Relaxed structures: Fm-3m CsH(100) on R-3 Y6WO12(11-20)

5 cells of CsH(100) on 2 of Y6WO12(11-20), with [001] along [1-10-1]; the film is strained by +4.6% and +0.2% in the plane and −0.1% along its normal. The learned potential PET-MAD placed the film on the substrate, for up to three pairs of terminations. DFT then relaxed up to 6 Å on each side of the interface, with the rest of the substrate held and the rest of the film rigid, and the same atoms of each slab alone.

The interface (30 Cs, 30 H, 96 O, 8 W and 48 Y atoms), relaxed in r2SCAN+rVV10:
212
Lattice="6.4185 0 0 2.5511 16.278 0 0 0 50.4" pbc="T T F"
Y 4.058 0.94 6.802
O 1.242 7.071 6.796
Y 2.125 9.079 6.802
O 5.726 15.21 6.796
O 2.212 1.474 7.543
O 5.062 2.821 7.521
O 6.696 9.613 7.543
O 3.128 10.96 7.521
Y 5.689 7.634 7.685
Y 3.756 15.773 7.685
O 4.864 5.542 7.812
O 2.93 13.681 7.812
O 3.515 8.029 7.979
O 8 16.168 7.979
Y 2.58 5.819 8.086
Y 7.065 13.958 8.086
O 0.835 4.333 8.448
O 5.32 12.472 8.448
W 5.476 4.03 8.825
W 3.542 12.169 8.825
O 3.512 3.974 9.399
O 7.997 12.113 9.399
Y 1.96 2.304 9.626
Y 6.445 10.443 9.626
O 1.134 0.105 9.709
O 5.619 8.244 9.709
O 6.051 2.58 10.027
O 2.262 6.584 10.032
O 4.117 10.719 10.027
O 6.747 14.723 10.032
Y 5.442 0.359 10.347
Y 3.508 8.498 10.347
O 5.586 5.128 10.526
O 3.653 13.267 10.526
O 3.431 0.95 10.86
O 1.497 9.089 10.86
Y 6.74 7.112 11.178
Y 4.806 15.251 11.178
Y 3.251 5.057 11.424
Y 7.736 13.196 11.424
O 2.039 3.118 11.699
O 6.524 11.257 11.699
O 4.267 7.066 12.13
O 8.752 15.205 12.13
Y 6.444 3.763 12.279
Y 4.51 11.902 12.279
O 1.277 5.663 12.484
O 5.762 13.802 12.484
O 5.856 1.503 12.644
O 3.923 9.642 12.644
Y 3.479 1.859 12.896
O 4.34 3.975 12.948
Y 7.964 9.998 12.896
O 2.406 12.114 12.948
O 1.858 0.17 13.212
O 6.343 8.309 13.212
W 0 0 13.726
W 4.485 8.139 13.726
O 2.627 7.97 14.24
O 7.112 16.108 14.24
O 6.563 4.164 14.503
O 4.63 12.303 14.503
Y 1.006 6.28 14.556
Y 5.49 14.419 14.556
O 5.047 6.636 14.807
O 3.113 14.775 14.807
O 3.208 2.477 14.968
O 7.693 10.616 14.968
Y 4.46 4.377 15.172
Y 2.526 12.515 15.172
O 0.217 1.073 15.321
O 4.702 9.213 15.321
O 2.456 5.013 15.745
O 6.941 13.152 15.745
Y 1.284 3.069 16.002
Y 5.769 11.208 16.002
Y 4.167 1.001 16.317
Y 2.234 9.14 16.317
O 7.481 7.196 16.575
O 5.547 15.335 16.575
O 5.234 2.996 16.999
O 3.3 11.135 16.999
Y 5.477 7.832 17.147
Y 3.543 15.971 17.147
O 2.244 1.593 17.352
O 6.728 9.732 17.352
O 4.889 5.573 17.513
O 2.956 13.712 17.513
Y 2.512 5.929 17.764
O 3.373 8.044 17.817
Y 6.997 14.068 17.764
O 7.858 16.183 17.817
O 0.891 4.239 18.08
O 5.376 12.378 18.08
W 5.452 4.069 18.594
W 3.518 12.209 18.594
O 3.594 3.9 19.108
O 8.079 12.039 19.108
O 1.112 0.095 19.371
Y 1.972 2.21 19.424
O 5.596 8.234 19.371
Y 6.457 10.349 19.424
O 6.014 2.566 19.675
O 4.08 10.705 19.675
O 2.241 6.546 19.836
O 6.726 14.685 19.836
Y 5.426 0.307 20.041
Y 3.493 8.446 20.041
O 5.669 5.143 20.189
O 3.735 13.282 20.189
O 3.416 0.953 20.625
O 1.49 9.1 20.651
Y 6.712 7.16 20.892
Y 4.786 15.286 20.853
Y 7.685 13.207 21.146
Y 3.221 5.081 21.158
O 2.03 3.111 21.466
O 6.489 11.246 21.465
O 4.333 7.079 21.845
O 2.4 15.195 21.808
Y 6.436 3.722 21.969
Y 4.474 11.867 21.981
O 1.299 5.647 22.232
O 5.768 13.778 22.226
O 5.804 1.467 22.269
O 3.891 9.622 22.386
Y 3.47 1.8 22.697
O 4.318 3.936 22.656
Y 7.935 9.967 22.722
O 2.354 12.104 22.661
O 1.929 0.077 22.901
O 6.429 8.227 22.962
W 6.398 0.032 23.437
W 4.487 8.16 23.522
O 7.175 16.013 23.93
O 2.724 7.85 24.023
Y 5.386 14.512 24.15
O 6.542 4.165 24.185
Y 1.002 6.298 24.2
O 4.505 12.377 24.182
O 5.128 6.621 24.57
O 3.134 14.834 24.574
O 0.364 1.269 24.749
Y 4.374 4.459 24.757
O 7.611 10.787 24.809
Y 2.317 12.734 24.767
O 3.27 2.506 24.855
O 4.87 9.326 24.92
Y 1.347 3.106 25.596
O 2.36 5.124 25.563
Y 5.711 11.347 25.591
O 6.684 13.421 25.638
Cs 4.788 0.829 26.722
H 3.479 12.229 26.653
H 5.559 3.999 26.777
Cs 2.541 9.451 26.864
Cs 5.533 7.429 27.401
H 1.613 2.114 27.701
H 5.772 10.694 27.753
Cs 5.003 14.144 27.984
Cs 2.977 4.753 28.436
H 1.759 7.213 28.396
Cs 5.245 10.306 30.723
H 5.463 0.464 30.844
H 5.144 6.901 30.77
Cs 2.277 0.761 30.887
Cs 5.696 3.72 30.937
H 5.046 13.663 30.935
Cs 8.257 13.498 31.031
H 2.048 10.446 31.085
H 2.361 3.8 31.187
Cs 1.997 7.332 31.18
H 2.397 0.569 34.112
Cs 5.606 0.569 34.112
Cs 2.265 3.825 34.112
H 5.475 3.825 34.112
H 2.134 7.08 34.112
Cs 5.343 7.08 34.112
Cs 2.002 10.336 34.112
H 5.211 10.336 34.112
Cs 5.08 13.592 34.112
H 8.289 13.592 34.112
Cs 2.397 0.569 37.267
H 5.606 0.569 37.267
H 2.265 3.825 37.267
Cs 5.475 3.825 37.267
Cs 2.134 7.08 37.267
H 5.343 7.08 37.267
H 2.002 10.336 37.267
Cs 5.211 10.336 37.267
H 5.08 13.592 37.267
Cs 8.289 13.592 37.267
H 2.39 0.565 40.449
Cs 5.618 0.579 40.43
Cs 2.277 3.834 40.43
H 5.468 3.821 40.449
H 2.127 7.077 40.449
Cs 5.355 7.09 40.43
Cs 2.014 10.345 40.43
H 5.204 10.332 40.449
Cs 5.092 13.601 40.43
H 8.282 13.588 40.449
H 5.602 0.559 43.513
H 2.261 3.815 43.513
H 5.338 7.071 43.513
H 1.998 10.326 43.513
H 5.075 13.582 43.513
Cs 2.397 0.567 43.583
Cs 5.475 3.823 43.583
Cs 2.134 7.079 43.583
Cs 5.211 10.334 43.583
Cs 8.289 13.59 43.583

The strained slab of Fm-3m CsH(100) alone (30 Cs and 30 H atoms), relaxed in r2SCAN+rVV10:
60
Lattice="6.4185 0 0 2.5511 16.278 0 0 0 30.24" pbc="T T F"
Cs 5.62 0.531 7.232
Cs 2.272 3.799 7.217
Cs 5.369 7.059 7.222
Cs 2.027 10.326 7.218
Cs 5.093 13.567 7.214
H 2.405 0.519 7.309
H 5.472 3.769 7.31
H 2.145 7.04 7.301
H 5.244 10.291 7.296
H 8.288 13.547 7.303
H 2.271 3.8 10.346
H 5.352 7.049 10.339
H 2.02 10.308 10.342
H 5.642 0.534 10.353
Cs 2.441 0.572 10.391
Cs 5.49 3.802 10.382
Cs 2.144 7.059 10.379
Cs 5.236 10.316 10.374
H 5.092 13.56 10.352
Cs 8.304 13.573 10.388
H 2.412 0.569 13.556
Cs 5.621 0.569 13.556
Cs 2.28 3.825 13.556
H 5.49 3.825 13.556
H 2.149 7.08 13.556
Cs 5.358 7.08 13.556
Cs 2.017 10.336 13.556
H 5.226 10.336 13.556
Cs 5.095 13.592 13.556
H 8.304 13.592 13.556
Cs 2.412 0.569 16.711
H 5.621 0.569 16.711
H 2.28 3.825 16.711
Cs 5.49 3.825 16.711
Cs 2.149 7.08 16.711
H 5.358 7.08 16.711
H 2.017 10.336 16.711
Cs 5.226 10.336 16.711
H 5.095 13.592 16.711
Cs 8.304 13.592 16.711
H 2.405 0.565 19.893
Cs 5.633 0.579 19.873
Cs 2.292 3.834 19.873
H 5.483 3.821 19.893
H 2.142 7.077 19.893
Cs 5.37 7.09 19.873
Cs 2.029 10.345 19.873
H 5.219 10.332 19.893
Cs 5.107 13.601 19.873
H 8.297 13.588 19.893
Cs 2.412 0.567 23.026
H 5.617 0.559 22.957
H 2.276 3.815 22.957
Cs 5.49 3.823 23.026
Cs 2.149 7.079 23.026
H 5.354 7.071 22.957
H 2.013 10.326 22.957
Cs 5.226 10.334 23.026
H 5.09 13.582 22.957
Cs 8.304 13.59 23.026
